Relaxed surfaces of RbAlMo2O8 (P-3m1)

Miller indices refer to the conventional cell with roughly a = 5.5 Å, c = 7.2 Å. A slab's termination, or an adsorbate's site, needn't be the most stable one. Unless it was free, the lattice is the bulk crystal's, which may come from another functional.

A (0001) slab (4 Al, 8 Mo, 32 O and 4 Rb atoms), relaxed in r2SCAN+rVV10:
48
Lattice="5.5508 0 0 0 9.6142 0 0 0 30.4773" pbc="T T F"
Rb 0 9.602 8.047
O 0 2.869 8.19
O 2.775 8.303 8.254
Mo 0 3.126 9.893
Mo 2.775 8.036 9.969
O 2.775 6.313 10.34
O 1.453 4.007 10.387
O 4.098 4.007 10.387
O 0 1.484 10.587
O 1.309 8.819 10.589
O 4.242 8.819 10.589
Al 2.775 4.777 11.448
Al 0 9.609 11.712
O 2.775 3.28 12.623
O 1.463 5.574 12.569
O 4.088 5.574 12.569
O 1.321 0.749 12.802
O 4.23 0.749 12.802
O 0 8.09 12.802
Mo 0 6.358 13.195
Mo 2.775 1.638 13.3
O 0 6.221 14.915
O 2.775 1.752 15.017
Rb 2.775 4.833 15.164
Rb 0 9.589 15.313
O 0 3.055 15.46
O 2.775 8.2 15.562
Mo 0 3.169 17.177
Mo 2.775 8.063 17.282
O 1.455 4.058 17.676
O 4.096 4.058 17.676
O 2.775 6.332 17.675
O 0 1.527 17.854
O 1.312 8.847 17.908
O 4.239 8.847 17.908
Al 2.775 4.813 18.765
Al 0 0.03 19.03
O 2.775 3.323 19.89
O 1.466 5.602 19.888
O 4.084 5.602 19.888
O 1.322 0.801 20.09
O 4.229 0.801 20.09
O 0 8.109 20.137
Mo 0 6.385 20.509
Mo 2.775 1.681 20.584
O 0 6.119 22.224
O 2.775 1.938 22.287
Rb 2.775 4.82 22.431

A (10-12) slab (4 Al, 8 Mo, 32 O and 4 Rb atoms), relaxed in r2SCAN+rVV10 with the first 20 atoms held:
48
Lattice="5.5508 0 0 0 12.0648 0 0 0 28.0795" pbc="T T F"
Mo 0 8.153 12.229
O 1.461 9.16 12.162
O 4.09 9.16 12.162
Rb 0 4.403 12.588
Al 2.775 10.436 12.588
Mo 0 0.654 12.947
O 1.461 11.711 13.013
O 4.09 11.711 13.013
O 0 7.145 13.69
O 2.775 3.28 13.758
O 0 1.696 14.321
O 2.775 9.896 14.389
Mo 2.775 4.322 15.133
O 1.315 5.33 15.066
O 4.236 5.33 15.066
Rb 2.775 0.573 15.492
Al 0 6.605 15.492
O 1.315 7.88 15.917
O 4.236 7.88 15.917
Mo 2.775 8.888 15.851
O 2.775 10.741 8.063
O 2.775 5.521 8.533
O 1.292 0.867 9.139
O 4.259 0.867 9.139
Mo 2.775 11.941 9.276
Rb 2.775 8.087 9.588
Al 0 2.065 9.727
O 1.282 3.365 9.756
O 4.269 3.365 9.756
Mo 2.775 4.381 9.818
O 0 7.147 10.832
O 2.775 11.039 10.813
O 2.775 5.29 11.304
O 0 1.683 11.496
O 2.775 3.293 16.584
O 0 11.75 16.776
O 2.775 9.894 17.248
O 0 6.001 17.267
Mo 0 0.594 18.261
O 1.493 1.611 18.323
O 4.058 1.611 18.323
Al 2.775 2.911 18.352
Rb 0 8.954 18.492
Mo 0 5.1 18.803
O 1.483 4.109 18.94
O 4.067 4.109 18.94
O 0 11.519 19.546
O 0 6.3 20.017

A (11-22) slab (5 Al, 10 Mo, 40 O and 5 Rb atoms), relaxed in r2SCAN+rVV10 with the first 26 atoms held:
60
Lattice="9.1617 0 0 0 9.6142 0 0 0 28.8401" pbc="T T F"
Rb 5.799 0 12.212
Al 1.218 4.807 12.212
O 6.001 6.409 12.366
O 8.7 5.566 12.586
O 8.612 0.759 12.702
O 2.1 6.325 12.884
Mo 2.543 8.012 13.221
Mo 7.373 6.409 13.411
O 7.815 8.096 13.748
O 1.304 4.048 13.93
O 1.216 8.855 14.046
O 3.915 8.012 14.266
Al 8.698 0 14.42
Rb 4.117 4.807 14.42
O 4.319 1.602 14.574
O 7.019 0.759 14.794
O 6.93 5.566 14.91
O 0.419 1.518 15.092
Mo 0.861 3.205 15.429
Mo 5.691 1.602 15.619
O 6.134 3.289 15.956
O 8.784 8.855 16.138
O 8.696 4.048 16.254
O 2.233 3.205 16.474
Rb 2.436 0 16.628
Al 7.016 4.807 16.628
O 8.978 6.776 8.386
O 2.25 8.308 9.239
O 4.574 4.114 9.579
Mo 0.825 7.183 9.707
Rb 7.249 4.81 9.945
Al 2.611 0.105 10.203
O 3.839 1.355 10.198
O 1.14 1.042 10.257
O 7.491 1.665 10.26
O 1.241 5.629 10.522
O 9.026 8.061 10.84
Mo 4.113 3.081 10.862
Mo 8.914 1.671 11.21
O 0.132 3.355 11.566
O 2.752 3.81 11.776
O 3.014 8.933 11.753
O 5.449 3.024 11.959
O 2.785 6.591 16.881
O 5.22 0.681 17.087
O 5.482 5.804 17.064
O 8.102 6.259 17.274
Mo 8.482 7.943 17.63
O 8.37 1.554 18
Mo 4.121 6.533 17.979
O 6.993 3.985 18.318
O 0.743 7.949 18.58
O 4.395 8.259 18.642
O 7.094 8.572 18.583
Al 5.623 9.509 18.637
Rb 0.985 4.804 18.895
Mo 7.409 2.431 19.133
O 3.661 5.5 19.261
O 5.984 1.306 19.601
O 8.417 2.839 20.454

A (0001) slab (6 Al, 12 Mo, 48 O and 6 Rb atoms), relaxed in r2SCAN+rVV10 with the first 30 atoms held:
72
Lattice="5.5508 0 0 0 9.6142 0 0 0 37.766" pbc="T T F"
O 2.775 1.602 14.985
O 0 6.409 14.985
Rb 0 0 15.239
Rb 2.775 4.807 15.239
O 0 3.205 15.493
O 2.775 8.012 15.493
Mo 0 3.205 17.218
Mo 2.775 8.012 17.218
O 0 1.518 17.774
O 1.461 4.048 17.774
O 4.09 4.048 17.774
O 2.775 6.325 17.774
O 1.315 8.855 17.774
O 4.236 8.855 17.774
Al 0 0 18.883
Al 2.775 4.807 18.883
O 1.315 0.759 19.992
O 4.236 0.759 19.992
O 2.775 3.289 19.992
O 1.461 5.566 19.992
O 4.09 5.566 19.992
O 0 8.096 19.992
Mo 2.775 1.602 20.548
Mo 0 6.409 20.548
O 2.775 1.602 22.273
O 0 6.409 22.273
Rb 0 0 22.527
Rb 2.775 4.807 22.527
O 0 3.205 22.781
O 2.775 8.012 22.781
Rb 0 0.059 8.015
O 0 3.003 8.212
O 2.775 8.196 8.212
Mo 0 3.187 9.925
Mo 2.775 8.032 9.938
O 2.775 6.343 10.442
O 0 1.512 10.535
O 1.453 4.041 10.465
O 4.098 4.041 10.465
O 1.31 8.858 10.503
O 4.241 8.858 10.503
Al 2.775 4.803 11.541
Al 0 0.004 11.636
O 1.319 0.752 12.727
O 4.232 0.752 12.727
O 2.775 3.29 12.691
O 1.461 5.574 12.68
O 4.09 5.574 12.68
O 0 8.093 12.715
Mo 2.775 1.61 13.265
Mo 0 6.402 13.257
Mo 0 3.197 24.501
Mo 2.775 8.019 24.509
O 1.457 4.055 25.039
O 4.094 4.055 25.039
O 0 1.518 25.075
O 2.775 6.329 25.051
O 1.314 8.847 25.086
O 4.236 8.847 25.086
Al 2.775 4.803 26.13
Al 0 0.005 26.225
O 2.775 3.295 27.231
O 1.323 0.766 27.301
O 4.228 0.766 27.301
O 1.466 5.564 27.263
O 4.085 5.564 27.263
O 0 8.079 27.324
Mo 2.775 1.62 27.841
Mo 0 6.39 27.828
O 2.775 1.804 29.554
O 0 6.225 29.554
Rb 2.775 4.748 29.751
